Relaxed surfaces of BaCaIr4 (F-43m)

Miller indices refer to the conventional cell with roughly a = 7.8 Å. A slab's termination, or an adsorbate's site, needn't be the most stable one. Unless it was free, the lattice is the bulk crystal's, which may come from another functional.

A (111) slab (6 Ba, 6 Ca and 24 Ir atoms, net moment 3.4 μB), relaxed in r2SCAN with the first 14 atoms held:
36
Lattice="5.4536 0 0 0 9.4459 0 0 0 29.1584" pbc="T T F"
Ir 2.727 1.574 12.353
Ir 0 6.297 12.353
Ba 0 3.149 12.915
Ba 2.727 7.872 12.915
Ir 1.359 0.785 14.586
Ir 4.095 0.785 14.586
Ir 2.727 3.154 14.586
Ir 1.368 5.508 14.586
Ir 4.086 5.508 14.586
Ir 0 7.877 14.586
Ca 0 3.149 16.254
Ca 2.727 7.872 16.254
Ir 0 0 16.806
Ir 2.727 4.723 16.806
Ba 2.727 4.84 8.032
Ba 0 9.284 8.244
Ir 0 3.207 8.31
Ir 0 4.981 10.02
Ir 1.47 2.281 10.056
Ir 3.984 2.281 10.056
Ir 1.468 7.07 10.172
Ir 3.985 7.07 10.172
Ir 2.727 9.425 10.164
Ca 0 0 11.781
Ca 2.727 4.689 11.773
Ba 2.727 1.599 17.346
Ba 0 6.289 17.323
Ir 2.727 6.287 19.029
Ir 1.466 8.621 19.022
Ir 3.988 8.621 19.022
Ir 0 1.26 19.185
Ir 1.455 3.995 19.151
Ir 3.999 3.995 19.151
Ca 0 6.378 20.518
Ca 2.727 1.498 20.691
Ir 0 3.011 20.894

A (111) slab (3 Ba, 3 Ca and 12 Ir atoms, net moment 1.5 μB), relaxed in r2SCAN with the first 6 atoms held:
18
Lattice="5.4536 0 0 -2.7268 4.7229 0 0 0 28.5965" pbc="T T F"
Ba 0 3.149 12.353
Ir 1.359 0.785 14.024
Ir 4.095 0.785 14.024
Ir 2.727 3.154 14.024
Ca 0 3.149 15.692
Ir 0 0 16.244
Ba 0 0 7.735
Ir -1.333 2.379 9.594
Ir 1.333 2.379 9.594
Ir 0 4.688 9.594
Ca 0 0 11.243
Ir 2.727 1.574 11.744
Ba 2.727 1.574 16.814
Ir 0 1.482 18.582
Ir -1.443 3.982 18.582
Ir 1.443 3.982 18.582
Ca 2.727 1.574 20.177
Ir 0 3.149 20.421

A (100) slab (6 Ba, 6 Ca and 24 Ir atoms), relaxed in r2SCAN:
36
Lattice="7.7125 0 0 0 7.7125 0 0 0 27.3688" pbc="T T F"
Ca 5.784 1.928 8.298
Ba 3.369 4.338 8.73
Ba 0.487 7.231 8.73
Ir 6.595 4.822 9.246
Ir 4.974 6.747 9.246
Ir 2.891 1.118 9.258
Ir 0.965 2.739 9.258
Ir 0.989 4.853 10.819
Ir 2.867 6.716 10.819
Ir 4.909 1.039 10.867
Ir 6.659 2.817 10.867
Ca 1.928 1.928 11.84
Ca 5.784 5.784 11.824
Ir 2.966 4.747 12.546
Ir 0.89 6.821 12.546
Ir 6.871 0.832 12.594
Ir 4.698 3.024 12.594
Ba 3.86 0 13.684
Ba 7.709 3.856 13.684
Ir 0.89 0.891 14.823
Ir 2.966 2.965 14.823
Ir 4.698 4.688 14.775
Ir 6.871 6.881 14.775
Ca 5.784 1.928 15.545
Ca 1.928 5.784 15.529
Ir 2.867 0.997 16.55
Ir 0.989 2.859 16.55
Ir 6.659 4.895 16.502
Ir 4.909 6.673 16.502
Ir 4.974 0.966 18.122
Ir 6.595 2.89 18.122
Ir 0.965 4.974 18.111
Ir 2.891 6.595 18.111
Ba 0.487 0.481 18.639
Ba 3.369 3.375 18.639
Ca 5.784 5.784 19.071

A (311) slab (10 Ba, 10 Ca and 40 Ir atoms, net moment 1.6 μB), relaxed in r2SCAN with the first 18 atoms held:
60
Lattice="9.4459 0 0 3.1486 10.4428 0 0 0 27.427" pbc="T T F"
Ca 6.297 0.949 11.68
Ca 7.872 6.171 11.68
Ir 1.579 2.372 12.551
Ir 3.154 7.593 12.551
Ba 6.297 3.797 13.424
Ba 7.872 9.019 13.424
Ir 3.933 1.662 13.71
Ir 8.656 1.658 13.717
Ir 9.446 4.277 13.717
Ir 5.508 6.884 13.71
Ir 10.23 6.879 13.717
Ir 11.02 9.498 13.717
Ca 3.149 4.747 14.005
Ca 4.723 9.968 14.005
Ir 6.302 0.948 14.876
Ir 7.877 6.169 14.876
Ba 1.574 2.373 15.749
Ba 3.149 7.595 15.749
Ba 4.782 1.417 8.117
Ba 6.568 6.526 8.184
Ir 10.822 5.264 8.315
Ir 8.661 4.337 9.24
Ir 3.695 4.579 9.17
Ir 9.592 7.26 9.218
Ir 5.642 9.705 9.217
Ir 7.628 1.913 9.301
Ca 3.112 7.623 9.34
Ir 10.113 9.896 9.3
Ca 1.478 2.394 9.364
Ir 6.086 3.846 10.039
Ir 7.847 9.002 10.158
Ba 3.218 10.416 11.051
Ir 4.831 5.788 11.248
Ir 3.239 0.593 11.288
Ir 3.94 2.971 11.265
Ba 1.613 5.224 11.252
Ir 5.58 8.143 11.273
Ir 8.733 3.048 11.454
Ir 10.298 8.319 11.451
Ir 8.467 0.277 16.013
Ir 10.054 5.528 16.011
Ir 3.955 0.316 16.131
Ir 6.332 7.96 16.123
Ir 4.752 2.724 16.182
Ca 7.856 3.334 16.217
Ir 5.62 5.523 16.153
Ca 9.387 8.56 16.266
Ir 4.756 9.972 17.31
Ir 3.321 4.672 17.408
Ir 11.84 9.143 18.133
Ir 9.323 1.315 18.173
Ir 5.783 3.968 18.163
Ir 10.26 4.201 18.168
Ir 11.163 6.683 18.162
Ir 6.961 9.259 18.239
Ca 2.87 1.984 18.682
Ca 4.622 7.105 18.662
Ba 6.328 0.67 18.898
Ir 8.051 3.315 19.004
Ba 8.161 6.413 18.979

A (110) slab (8 Ba, 8 Ca and 32 Ir atoms, net moment 1 μB), relaxed in r2SCAN:
48
Lattice="7.7125 0 0 0 10.9071 0 0 0 26.7159" pbc="T T F"
Ir 2.836 5.461 8.068
Ba 3.654 2.591 8.535
Ba 3.672 8.316 8.568
Ir 0.162 2.013 8.774
Ir 0.175 8.898 8.805
Ir 1.426 0.006 8.931
Ir 0.95 4.208 9.242
Ca 5.874 5.461 9.249
Ir 0.955 6.698 9.252
Ca 5.793 10.894 9.496
Ir 3.04 5.464 10.577
Ir 3.081 0.004 10.704
Ir 6.58 2.759 10.698
Ir 6.604 8.149 10.731
Ir 4.669 4.055 11.839
Ba 0.088 0.023 11.866
Ca 1.916 2.796 11.885
Ir 4.658 6.874 11.884
Ca 1.925 8.123 11.935
Ir 4.752 1.459 11.951
Ir 4.75 9.442 12.037
Ba 7.661 5.449 12.06
Ir 6.788 2.67 13.331
Ir 2.932 5.51 13.385
Ir 6.806 8.262 13.358
Ir 2.949 10.826 13.358
Ba 3.805 2.732 14.656
Ir 0.894 9.646 14.679
Ca 5.781 0.058 14.781
Ir 0.801 1.306 14.832
Ca 5.773 5.384 14.83
Ir 0.896 6.722 14.765
Ir 0.813 4.126 14.877
Ba 3.944 8.157 14.85
Ir 2.748 0.032 15.985
Ir 2.724 5.422 16.018
Ir 6.938 8.176 16.012
Ir 6.896 2.716 16.139
Ca 1.937 8.194 17.22
Ir 4.811 1.482 17.464
Ca 2.018 2.719 17.467
Ir 4.806 3.972 17.474
Ir 5.282 8.175 17.785
Ir 4.019 6.168 17.942
Ir 4.031 10.189 17.911
Ba 7.528 10.771 18.148
Ba 7.51 5.589 18.181
Ir 6.692 2.719 18.648

A (331) slab (12 Ba, 12 Ca and 48 Ir atoms, net moment 2.9 μB), relaxed in r2SCAN with the first 26 atoms held:
72
Lattice="10.9071 0 0 2.7268 11.8858 0 0 0 26.4162" pbc="T T F"
Ir 5.454 11.264 11.439
Ir 10.907 11.264 11.439
Ba 2.727 4.379 11.656
Ba 8.18 4.379 11.656
Ir 1.368 1.561 12.321
Ir 4.086 1.561 12.321
Ir 6.821 1.561 12.321
Ir 9.539 1.561 12.321
Ir 2.727 7.509 12.315
Ir 8.18 7.509 12.315
Ca 2.727 10.635 12.983
Ca 8.18 10.635 12.983
Ir 5.454 3.757 13.208
Ir 10.907 3.757 13.208
Ba 5.454 8.758 13.426
Ba 10.907 8.758 13.426
Ir 2.727 0.002 14.084
Ir 8.18 0.002 14.084
Ir 4.095 5.94 14.09
Ir 6.813 5.94 14.09
Ir 9.548 5.94 14.09
Ir 12.266 5.94 14.09
Ca 2.727 3.128 14.753
Ca 8.18 3.128 14.753
Ir 2.727 8.136 14.977
Ir 8.18 8.136 14.977
Ba 5.45 7.729 7.693
Ba 10.904 7.619 7.786
Ir 3.417 5.247 8.338
Ir 7.494 5.253 8.336
Ir 5.457 4.092 8.638
Ir 1.184 4.723 8.926
Ir 9.724 4.72 8.93
Ir 10.912 10.627 8.936
Ir 5.447 10.579 8.966
Ba 8.175 11.871 9.152
Ba 10.912 0.028 9.284
Ca 2.742 2.043 9.535
Ca 8.166 2.032 9.531
Ir 2.675 7.069 9.775
Ir 8.229 7.075 9.777
Ir 3.991 9.169 10.481
Ir 6.913 9.178 10.483
Ir 9.461 9.225 10.475
Ir 12.35 9.217 10.469
Ir 10.905 3.097 10.648
Ir 5.454 2.964 10.719
Ca 5.454 6.328 11.062
Ca 10.906 6.398 11.242
Ba 5.455 1.124 15.109
Ba 10.907 1.284 15.327
Ir 5.453 4.335 15.759
Ir 10.907 4.532 15.755
Ir 4.158 10.201 15.982
Ir 6.751 10.174 16.006
Ir 9.604 10.175 16.004
Ir 12.211 10.2 15.98
Ca 5.451 7.499 16.414
Ca 10.911 7.562 16.465
Ir 2.735 0.39 16.664
Ir 8.174 0.387 16.664
Ir 4.257 2.745 17.504
Ir 6.651 2.745 17.506
Ba 8.205 5.472 17.542
Ir 2.748 8.769 17.485
Ir 8.161 8.771 17.509
Ba 2.702 5.469 17.554
Ir 10.906 3.315 17.827
Ir 2.033 2.149 18.176
Ir 8.873 2.147 18.179
Ca 8.183 11.799 18.204
Ca 2.727 11.622 18.314
